Relaxed point defects in Y2NiGe3 (Fddd)

Each is one defect in a periodic cell, named by the atoms that it adds and removes. Nearby atoms may have rearranged, and its site needn't be the most stable one. Unless it was free, the lattice is the bulk crystal's, which may come from another functional.

One Y vacancy (Ge36Ni12Y23), relaxed in r2SCAN:
71
Lattice="0 -7.0627 8.1701 -12.2367 7.0627 0 -24.4734 14.1253 -16.3403" pbc="T T T"
Ge -23.458 13.445 -14.264
Ge -25.569 14.662 -14.309
Y -31.614 15.894 -12.293
Y -27.538 15.892 -12.266
Y -25.497 12.348 -12.25
Ge -21.42 9.897 -10.221
Ni -25.473 10.011 -10.228
Ge -27.443 11.114 -10.214
Ge -19.293 11.131 -10.213
Ge -23.526 11.16 -10.161
Ge -31.701 13.605 -10.214
Ge -27.48 13.571 -10.228
Ni -33.671 14.709 -10.228
Ge -29.583 14.835 -10.206
Ni -25.54 14.687 -10.088
Y -27.521 8.83 -8.164
Y -19.386 8.827 -8.164
Y -29.572 12.36 -8.2
Y -25.48 12.364 -8.18
Y -21.424 12.357 -8.205
Y -23.454 8.828 -8.095
Ge -15.292 6.363 -6.124
Ni -19.383 6.482 -6.123
Ni -11.215 6.464 -6.142
Ge -21.345 7.607 -6.139
Ge -17.418 7.594 -6.123
Ge -13.167 7.597 -6.133
Ge -25.563 10.049 -6.139
Ge -29.489 10.063 -6.123
Ge -21.338 10.057 -6.139
Ni -27.525 11.175 -6.123
Ni -19.376 11.178 -6.112
Ge -31.615 11.293 -6.124
Ge -23.449 11.274 -6.094
Y -21.417 5.302 -4.057
Y -17.335 5.297 -4.061
Y -13.253 5.292 -4.057
Y -19.37 8.827 -4.096
Y -15.294 8.826 -4.123
Ge -11.12 4.021 -2.172
Ge -23.551 6.573 -2.172
Ge -13.221 2.804 -2.139
Ni -17.321 2.96 -2.052
Ge -7.19 4.085 -2.058
Ni -17.349 7.634 -2.052
Ge -21.45 7.79 -2.139
Ge -5.087 2.822 -2.036
Ge -15.345 4.062 -2.001
Ge -19.325 6.532 -2.001
Ge -15.378 6.526 -2.042
Ni -9.13 2.969 -1.918
Y -15.29 1.766 0.03
Y -11.217 1.766 -0.031
Y -7.144 1.765 0.03
Y -17.335 5.297 0.004
Y -13.246 5.3 -0.035
Y -9.191 5.293 -0.01
Ge -7.143 -0.694 2.05
Ge -9.267 0.537 2.031
Ge -5.018 0.539 2.024
Ge -17.416 2.992 2.024
Ge -13.167 2.994 2.031
Ge -9.267 2.997 2.037
Ni -11.219 4.13 2.028
Ge -15.291 4.226 2.05
Ni -3.058 -0.584 2.059
Y -9.173 -1.754 4.09
Y -5.099 -1.766 4.118
Y -11.217 1.766 4.089
Ge -13.251 0.697 6.119
Ge -11.145 -0.566 6.179

One Ni vacancy (Ge36Ni11Y24), relaxed in r2SCAN:
71
Lattice="0 -7.0627 8.1701 -12.2367 7.0627 0 -24.4734 14.1253 -16.3403" pbc="T T T"
Ge -23.454 13.42 -14.298
Ge -25.571 14.668 -14.278
Y -25.491 12.348 -12.264
Y -31.64 15.869 -12.303
Y -21.418 12.349 -12.241
Ge -23.535 11.135 -10.255
Ge -21.418 9.895 -10.206
Ni -25.493 10.007 -10.211
Ge -27.459 11.123 -10.226
Ge -19.293 11.128 -10.227
Ge -31.689 13.588 -10.196
Ge -27.455 13.588 -10.229
Ni -33.65 14.708 -10.193
Ni -25.494 14.708 -10.232
Ge -29.572 14.828 -10.213
Y -19.384 8.84 -8.152
Y -25.52 12.334 -8.197
Y -21.389 12.342 -8.225
Y -29.557 12.361 -8.191
Y -27.525 8.844 -8.143
Y -15.267 8.807 -8.123
Y -23.454 8.868 -8.114
Ge -15.244 6.383 -6.126
Ni -19.374 6.478 -6.129
Ge -12.991 7.481 -6.13
Ge -21.336 7.605 -6.147
Ge -17.409 7.597 -6.12
Ge -29.488 10.061 -6.116
Ge -25.517 10.101 -6.135
Ge -21.39 10.101 -6.121
Ni -27.527 11.178 -6.127
Ni -19.38 11.178 -6.128
Ge -31.611 11.287 -6.127
Ge -23.454 11.568 -6.128
Y -17.319 5.3 -4.087
Y -9.15 5.271 -4.058
Y -27.523 8.84 -4.104
Y -19.383 8.844 -4.112
Y -15.267 8.811 -4.133
Y -23.454 8.868 -4.141
Y -13.282 5.28 -4.03
Ge -19.296 6.53 -2.055
Ge -21.418 7.759 -2.091
Ge -13.253 2.833 -2.049
Ge -5.099 2.825 -2.043
Ni -17.335 2.949 -2.043
Ni -9.178 2.945 -2.044
Ge -15.378 4.066 -2.028
Ge -11.136 4.072 -2.001
Ge -7.212 4.06 -2.029
Ge -23.535 6.531 -1.998
Ge -15.375 6.53 -2.03
Ni -17.335 7.644 -2.043
Y -7.167 1.748 0.048
Y -11.21 1.79 0
Y -17.352 5.3 0.002
Y -13.253 5.286 -0.014
Y -9.179 5.285 0.009
Ge -7.19 -0.68 2.041
Ni -3.06 -0.585 2.044
Ge -9.442 0.418 2.045
Ge -5.025 0.535 2.035
Ge -9.256 2.938 2.034
Ge -17.419 2.998 2.031
Ni -11.217 4.1 2.043
Ge -15.296 4.224 2.042
Ge -13.178 2.938 2.051
Y -5.114 -1.764 4.106
Y -11.224 1.79 4.085
Ge -11.135 -0.532 6.083
Ge -13.252 0.696 6.176

One Ge vacancy (Ge35Ni12Y24), relaxed in r2SCAN:
71
Lattice="0 -7.0627 8.1701 -12.2367 7.0627 0 -24.4734 14.1253 -16.3403" pbc="T T T"
Ge -23.414 13.438 -14.306
Ge -25.563 14.672 -14.286
Y -25.496 12.365 -12.269
Y -31.621 15.891 -12.29
Ge -23.534 11.136 -10.26
Ge -21.419 9.904 -10.174
Ni -25.487 10.009 -10.206
Ge -27.447 11.129 -10.211
Ge -19.299 11.134 -10.193
Ge -31.694 13.597 -10.198
Ge -27.447 13.589 -10.209
Ni -33.653 14.716 -10.216
Ni -25.491 14.711 -10.207
Ge -29.571 14.827 -10.219
Y -27.528 8.827 -8.153
Y -25.454 12.343 -8.153
Y -29.578 12.354 -8.2
Y -23.452 8.837 -8.108
Y -19.382 8.83 -8.121
Y -15.302 8.828 -8.136
Y -33.642 12.412 -8.148
Ge -15.294 6.364 -6.134
Ni -11.23 6.419 -6.139
Ni -19.425 6.487 -6.132
Ge -17.432 7.575 -6.114
Ge -13.165 7.589 -6.128
Ge -21.344 7.79 -6.128
Ge -29.497 10.055 -6.12
Ge -25.551 10.094 -6.137
Ge -17.457 10.051 -6.137
Ni -19.426 11.144 -6.088
Ni -27.543 11.178 -6.135
Ge -23.274 11.171 -6.133
Ge -31.612 11.296 -6.125
Y -21.412 5.327 -4.087
Y -17.332 5.28 -4.085
Y -13.224 5.283 -4.087
Y -9.185 5.283 -4.113
Y -27.53 8.828 -4.106
Y -23.434 8.84 -4.145
Y -19.394 8.833 -4.128
Y -15.301 8.827 -4.124
Ge -13.248 2.836 -2.076
Ni -9.178 2.949 -2.099
Ge -7.226 4.069 -2.057
Ge -23.532 6.531 -2.054
Ge -19.296 6.534 -2.103
Ge -15.376 6.527 -2.06
Ge -5.102 2.835 -2.041
Ni -17.338 2.952 -2.046
Ge -15.371 4.065 -2.039
Ge -11.13 4.069 -1.982
Ni -17.335 7.647 -2.019
Ge -21.413 7.765 -2.002
Y -11.229 1.757 0.01
Y -7.142 1.757 0.038
Y -21.429 5.31 -0.002
Y -17.342 5.302 -0.019
Y -13.255 5.304 -0.019
Ge -7.17 -0.734 2.02
Ni -3.059 -0.582 2.038
Ge -5.035 0.521 2.041
Ge -13.185 2.99 2.04
Ge -9.265 3 2.006
Ge -15.316 4.225 2.042
Ge -9.286 0.533 2.084
Ni -11.229 4.112 2.051
Y -5.099 -1.761 4.122
Y -11.228 1.776 4.077
Ge -11.134 -0.537 6.089
Ge -13.255 0.694 6.145
